Relaxed surfaces of BeZnS2 (F-43m)

Miller indices refer to the conventional cell with roughly a = 10.3 Å. A slab's termination, or an adsorbate's site, needn't be the most stable one. Unless it was free, the lattice is the bulk crystal's, which may come from another functional.

A (110) slab (12 Be, 24 S and 12 Zn atoms), relaxed in r2SCAN with the first 16 atoms held:
48
Lattice="7.272 0 0 0 10.2841 0 0 0 23.128" pbc="T T F"
S 1.72 7.713 10.606
S 5.552 7.713 10.606
Zn 0 3.842 10.683
Be 3.636 3.845 10.721
Be 0 8.987 10.687
Zn 3.636 8.984 10.725
S 1.916 2.571 10.802
S 5.356 2.571 10.802
S 0 0 12.522
S 3.636 0.139 12.522
Be 1.835 1.297 12.522
Be 5.437 1.297 12.522
S 3.636 5.003 12.522
S 0 5.142 12.522
Zn 1.839 6.442 12.522
Zn 5.433 6.442 12.522
S 1.964 2.725 6.913
S 5.308 2.725 6.913
S 1.682 7.491 7.072
S 5.59 7.491 7.072
Zn 0 3.699 7.338
Zn 3.636 8.522 7.405
Be 3.636 3.683 7.555
Be 0 8.515 7.587
Zn 1.81 1.354 8.776
Zn 5.462 1.354 8.776
S 3.636 10.278 8.793
S 0 5.301 8.928
Be 1.788 6.432 8.877
Be 5.484 6.432 8.877
S 0 10.147 8.87
S 3.636 5.181 8.998
S 1.917 2.568 14.246
S 5.355 2.568 14.246
Be 3.636 3.847 14.302
Zn 0 3.859 14.444
S 1.732 7.776 14.416
S 5.54 7.776 14.416
Be 0 9.027 14.379
Zn 3.636 9.101 14.528
Be 1.791 6.139 15.654
Be 5.481 6.139 15.654
Zn 1.849 0.963 15.834
Zn 5.423 0.963 15.834
S 3.636 5.189 15.936
S 0 5.295 16.247
S 0 10.065 16.188
S 3.636 10.181 16.594

A (110) slab (12 Be, 24 S and 12 Zn atoms), relaxed in r2SCAN:
48
Lattice="7.272 0 0 0 10.2841 0 0 0 25.0441" pbc="T T F"
S 1.979 2.794 6.958
S 5.293 2.794 6.958
Zn 0 3.636 7.422
Be 3.636 3.689 7.624
S 3.636 10.07 8.458
Zn 1.866 1.17 8.677
Zn 5.406 1.17 8.677
S 0 5.413 8.905
S 0 10.173 8.869
S 3.636 5.231 9.082
Be 1.807 6.257 9.42
Be 5.465 6.257 9.42
Zn 3.636 9.228 10.521
S 1.738 7.833 10.644
S 5.534 7.833 10.644
Be 0 9.177 10.644
Zn 0 3.732 10.732
S 1.941 2.524 10.75
S 5.331 2.524 10.75
Be 3.636 3.745 10.854
S 0 0.062 12.522
S 3.636 0.151 12.522
Be 1.842 1.32 12.522
Be 5.43 1.32 12.522
S 3.636 5.029 12.522
S 0 5.154 12.522
Zn 1.84 6.507 12.522
Zn 5.432 6.507 12.522
Be 3.636 3.745 14.19
S 1.941 2.524 14.294
S 5.331 2.524 14.294
Zn 0 3.732 14.312
S 1.738 7.833 14.4
S 5.534 7.833 14.4
Be 0 9.177 14.4
Zn 3.636 9.228 14.523
Be 1.807 6.257 15.624
Be 5.465 6.257 15.624
S 3.636 5.231 15.962
S 0 5.413 16.139
S 0 10.173 16.175
Zn 1.866 1.17 16.367
Zn 5.406 1.17 16.367
S 3.636 10.07 16.586
Be 3.636 3.689 17.42
Zn 0 3.636 17.622
S 1.979 2.794 18.086
S 5.293 2.794 18.086

A (331) slab (20 Be, 40 S and 20 Zn atoms), relaxed in r2SCAN with the first 32 atoms held:
80
Lattice="7.272 0 0 3.636 15.8489 0 0 0 24.961" pbc="T T F"
Be 1.835 2.931 10.52
Be 5.437 2.931 10.52
Zn 3.636 10.825 10.506
Be 7.272 10.836 10.542
S 7.272 1.668 10.818
S 3.636 1.803 10.786
S 5.552 9.615 10.913
S 8.992 9.615 10.913
Be 3.636 5.824 11.689
Zn 7.272 5.83 11.726
Zn 5.475 13.778 11.699
Zn 9.069 13.778 11.699
S 1.916 4.565 11.902
S 5.356 4.565 11.902
S 7.272 12.377 12.029
S 3.636 12.512 11.997
Zn 3.636 0.815 12.865
Be 7.272 0.826 12.901
Be 5.471 8.77 12.879
Be 9.073 8.77 12.879
S 7.272 7.642 13.145
S 3.636 7.507 13.177
S 5.356 15.454 13.272
S 9.188 15.454 13.272
Be 7.272 11.663 14.048
Zn 1.797 3.768 14.058
Zn 5.475 3.768 14.058
Zn 3.636 11.669 14.085
S 5.552 10.404 14.261
S 8.992 10.404 14.261
S 7.272 2.368 14.388
S 3.636 2.502 14.357
S 3.636 0.553 6.817
S 5.603 8.947 7.053
S 8.941 8.947 7.053
S 7.272 0.593 7.26
Zn 1.868 1.754 7.315
Zn 5.404 1.754 7.315
Zn 3.636 9.94 7.295
Be 7.272 9.988 7.478
S 3.636 11.986 8.284
S 1.944 3.73 8.433
S 5.328 3.73 8.433
Zn 7.272 4.824 8.548
S 7.272 11.813 8.522
Be 3.636 4.83 8.726
Be 5.44 12.881 8.693
Be 9.104 12.881 8.693
Zn 3.636 0.12 9.187
Zn 5.439 8.053 9.237
Zn 9.105 8.053 9.237
Be 7.272 0.073 9.327
S 7.272 6.747 9.521
S 5.378 14.681 9.512
S 9.166 14.681 9.512
S 3.636 6.615 9.59
Be 3.636 6.731 15.41
S 7.272 13.383 15.377
S 3.636 13.525 15.422
Be 5.432 14.651 15.355
Be 9.112 14.651 15.355
Zn 7.272 6.817 15.511
S 1.908 5.502 15.562
S 5.364 5.502 15.562
Be 7.272 1.457 16.521
S 1.712 0.28 16.73
S 5.56 0.28 16.73
Zn 3.636 1.49 16.667
S 3.636 8.251 16.727
Zn 5.487 9.558 16.701
Zn 9.057 9.558 16.701
Be 1.84 4.131 17.144
Be 5.432 4.131 17.144
Be 7.272 12.244 17.146
S 7.272 8.271 17.168
Zn 3.636 12.288 17.347
S 7.272 3.295 17.613
S 3.636 3.471 17.876
S 5.604 11.494 17.981
S 8.94 11.494 17.981

A (100) slab (8 Be, 16 S and 8 Zn atoms), relaxed in r2SCAN with the first 12 atoms held:
32
Lattice="7.272 0 0 0 7.272 0 0 0 24.2269" pbc="T T F"
S 1.916 1.72 10.841
S 5.356 1.72 10.841
S 1.916 5.552 10.841
S 5.356 5.552 10.841
Be 1.835 0 12.115
Be 5.437 0 12.115
Zn 1.797 3.636 12.112
Zn 5.475 3.636 12.112
S 3.636 0 13.274
S 0 0 13.412
S 3.636 3.636 13.412
S 0 3.636 13.551
Zn 1.857 0 7.801
S 7.027 0 7.912
S 0.029 3.636 8.077
Be 5.417 3.636 8.136
S 3.877 0 8.393
S 3.557 3.636 8.484
Zn 7.26 1.744 9.47
Zn 7.26 5.528 9.47
Be 3.65 1.762 9.625
Be 3.65 5.51 9.625
Be 7.265 1.804 14.694
Be 7.265 5.468 14.694
Zn 3.646 1.782 14.755
Zn 3.646 5.49 14.755
S 1.674 1.738 16.026
S 5.597 2.057 16.023
Be 1.61 3.636 16.034
S 5.597 5.215 16.023
S 1.674 5.534 16.026
Zn 5.674 0 16.432

A (210) slab (20 Be, 40 S and 20 Zn atoms), relaxed in r2SCAN with the first 28 atoms held:
80
Lattice="10.2841 0 0 -5.1421 11.498 0 0 0 25.438" pbc="T T F"
Be 1.297 1.719 10.978
Zn 6.442 1.718 10.975
Be -1.297 7.458 11
Zn 3.842 7.454 11.001
S 2.571 0.062 11.445
S -0.139 5.749 11.569
S 5.281 5.749 11.569
S 2.571 11.436 11.693
Be -1.297 4.04 12.139
Zn 3.842 4.044 12.138
Zn -3.842 9.78 12.164
Be 1.297 9.779 12.16
S 0 2.3 12.719
S 5.142 2.3 12.719
S -2.571 7.925 12.657
S 2.571 8.173 12.781
Zn 3.842 0.555 13.3
Be 8.987 0.559 13.299
Zn 1.3 6.317 13.274
Be 6.439 6.319 13.278
S 7.713 4.661 13.745
S 0.139 10.348 13.869
S 5.003 10.348 13.869
S 2.571 4.537 13.993
Zn -1.3 8.643 14.437
Be 3.845 8.639 14.438
Be 1.297 2.88 14.46
Zn 6.442 2.881 14.463
S 0.358 8.276 6.872
S 2.91 2.373 7.242
S 0.106 4.617 7.664
Zn -0.805 6.658 7.831
S 2.864 10.104 7.799
Be 2.136 8.198 7.888
Be 1.903 0.863 8.14
Be 4.747 2.273 8.056
S -2.349 10.539 8.087
S 5.255 4.212 8.347
Zn 0.621 10.08 8.313
Be 3.287 3.818 8.649
Zn -0.901 3.147 8.934
Zn -3.462 8.84 8.971
S 2.789 6.721 9.071
S 5.331 0.758 9.202
S 0.176 1.164 9.258
S -2.542 6.806 9.324
Zn 1.123 5.3 9.677
Zn 3.75 10.886 9.724
Be 6.412 5.053 9.9
Be -1.312 10.905 9.922
S 5.15 9.205 10.379
S 2.404 3.453 10.463
S 7.783 3.543 10.487
S -0.108 9.228 10.575
S 5.146 6.918 14.927
S 7.789 1.04 15.008
S 2.488 1.246 15.047
S 0.009 6.865 15.142
Be 3.818 5.088 15.514
Be 1.222 10.943 15.554
Zn -3.919 10.951 15.745
Zn -1.459 5.207 15.76
S 2.483 9.148 15.969
S 4.956 3.361 16.084
S 0.199 3.545 16.228
Be 6.686 7.375 16.322
S -2.591 9.152 16.328
Zn 9.437 1.583 16.527
Be 3.769 1.638 16.803
Zn 1.231 7.385 17.096
S -0.007 11.487 17.107
S 2.935 5.619 17.349
Zn 3.702 10.228 17.35
Be 1.969 3.758 17.505
S 7.355 5.943 17.537
Zn 5.318 5 17.58
Be -0.766 9.647 17.568
S 0.149 0.056 17.842
S 2.729 2.246 18.404
S 0.04 8.29 18.698
